Relaxed point defects in CaLu2O4 (Pnma)

Each is one defect in a periodic cell, named by the atoms that it adds and removes. Nearby atoms may have rearranged, and its site needn't be the most stable one. Unless it was free, the lattice is the bulk crystal's, which may come from another functional.

One interstitial Cl atom (Ca12ClLu24O48, net moment 1 μB), relaxed in r2SCAN with the lattice free:
85
Lattice="9.7925 -0.0025 -0.0137 9.7899 9.9168 -0.0128 19.5687 -0.0038 11.5755" pbc="T T T"
O 11.007 5.751 0.25
O 11.007 9.066 0.197
O 11.014 2.459 0.267
O 13.92 9.046 0.897
O 4.084 2.451 0.957
O 13.898 5.758 0.954
Lu 5.603 0.795 1.34
Lu 8.999 2.454 1.31
Lu 15.412 4.09 1.339
Lu 8.987 5.744 1.278
Lu 15.447 7.415 1.341
Lu 18.795 9.084 1.258
Ca 12.196 7.394 1.521
Ca 12.141 0.805 1.658
Ca 12.129 4.102 1.746
O 6.944 2.443 2.117
O 16.742 5.737 2.084
O 16.743 9.082 2.069
O 19.376 7.411 2.443
O 9.643 0.796 2.513
O 9.661 4.118 2.521
O 21.751 8.968 3.126
O 14.577 0.781 3.357
O 14.61 4.097 3.353
O 14.673 7.413 3.378
O 21.669 5.761 3.701
O 11.843 2.461 3.762
Ca 17.024 0.786 4.072
Ca 17.065 4.084 4.071
Ca 17.07 7.419 4.125
Lu 20.337 7.473 4.288
Lu 10.49 0.824 4.525
Lu 13.909 2.446 4.529
Lu 20.317 4.144 4.521
Lu 13.938 5.763 4.52
Lu 23.639 9.036 4.501
O 18.786 2.486 4.9
O 18.853 5.819 4.922
O 18.733 9.059 4.903
O 21.532 9.095 5.164
O 15.96 2.462 5.557
O 16.037 5.717 5.598
O 25.714 9.089 5.575
O 13.471 0.958 6.143
O 23.209 4.1 6.065
O 23.324 7.281 6.08
O 20.26 0.875 6.805
O 20.3 4.108 6.758
Cl 20.513 7.347 6.963
Lu 15.427 0.833 7.092
Lu 18.809 2.473 7.126
Lu 25.228 4.078 7.067
Lu 18.607 5.64 7.129
Lu 25.226 7.414 7.09
Lu 28.438 9.202 7.117
Ca 22.227 9.298 7.437
Ca 22.036 2.488 7.521
Ca 22.333 5.608 7.577
O 27.287 7.427 7.832
O 17.449 0.853 7.932
O 27.224 4.053 7.932
O 24.589 2.469 8.324
O 24.594 5.733 8.314
O 24.529 9.078 8.269
O 19.609 2.472 9.147
O 29.288 9.08 9.133
O 29.245 5.725 9.162
O 22.352 0.805 9.492
O 22.361 4.109 9.507
O 32.161 7.368 9.613
Ca 26.929 2.452 9.885
Ca 26.931 5.743 9.929
Ca 26.935 9.066 9.933
Lu 30.04 7.406 10.249
Lu 20.277 0.801 10.293
Lu 23.696 2.446 10.292
Lu 30.074 4.111 10.309
Lu 23.718 5.752 10.337
Lu 33.475 9.046 10.269
O 25.201 0.797 10.686
O 25.205 4.093 10.711
O 35.011 7.4 10.667
O 28.057 0.811 11.342
O 28.04 7.411 11.342
O 28.047 4.087 11.362

One interstitial N atom (Ca12Lu24NO48, net moment 1 μB), relaxed in r2SCAN with the lattice free:
85
Lattice="9.7876 0.0156 -0.0158 9.8033 9.8892 -0.027 19.5564 0.0181 11.527" pbc="T T T"
O 10.976 2.498 0.319
O 11.044 5.748 0.288
O 10.98 8.998 0.323
O 13.924 5.768 0.832
O 13.955 9.023 0.838
O 4.164 2.495 0.862
Lu 5.652 0.816 1.249
Lu 8.989 2.478 1.296
Lu 15.44 4.124 1.252
Lu 9.011 5.751 1.273
Lu 15.448 7.402 1.264
Lu 18.79 9.04 1.291
Ca 12.25 0.825 1.574
Ca 12.239 4.111 1.698
Ca 12.24 7.403 1.7
O 6.93 2.459 2.086
O 16.742 5.766 2.075
O 16.726 9.056 2.068
O 9.511 0.82 2.541
O 9.525 4.116 2.547
O 19.328 7.399 2.531
O 14.464 0.826 3.172
O 14.473 4.133 3.191
O 14.469 7.401 3.188
O 11.837 2.479 3.643
O 21.627 5.771 3.625
O 21.633 9.054 3.625
Ca 17.125 0.831 3.996
Ca 17.132 4.128 3.995
Ca 17.14 7.408 4.006
Lu 10.541 0.822 4.433
Lu 13.918 2.473 4.405
Lu 20.32 4.131 4.441
Lu 13.906 5.766 4.436
Lu 20.331 7.415 4.445
Lu 23.711 9.078 4.389
O 18.818 9.055 4.85
O 18.811 2.488 4.86
O 18.819 5.774 4.875
O 15.937 2.475 5.417
O 15.944 5.777 5.423
O 25.732 9.07 5.403
O 23.198 7.426 5.94
O 13.412 0.844 5.952
O 23.208 4.139 5.951
O 20.352 0.826 6.654
O 20.379 4.122 6.682
O 20.38 7.418 6.685
Lu 25.265 4.149 6.939
Lu 25.246 7.426 6.941
Lu 15.454 0.835 6.963
Lu 28.635 9.078 7.034
Lu 18.85 2.472 7.058
Lu 18.855 5.771 7.077
Ca 22.109 2.548 7.329
Ca 22.099 9.047 7.333
Ca 22.114 5.788 7.437
O 17.499 0.828 7.787
O 17.512 4.129 7.794
O 27.282 7.429 7.776
O 24.541 5.784 8.139
O 24.543 9.077 8.127
O 24.681 2.513 8.167
N 22.34 0.916 9.091
O 19.616 2.456 9.108
O 29.436 5.773 9.085
O 29.378 9.05 9.096
O 22.387 4.132 9.442
O 32.179 7.428 9.446
Ca 26.961 2.491 9.751
Ca 27 5.767 9.801
Ca 27.014 9.045 9.783
Lu 23.79 2.519 10.142
Lu 33.615 8.981 10.149
Lu 23.733 5.749 10.173
Lu 20.18 0.801 10.321
Lu 30.121 4.119 10.27
Lu 30.128 7.414 10.277
O 22.424 0.831 10.486
O 25.278 0.812 10.537
O 25.269 4.147 10.558
O 25.279 7.389 10.556
O 28.036 0.829 11.287
O 28.062 4.133 11.268
O 28.064 7.407 11.275
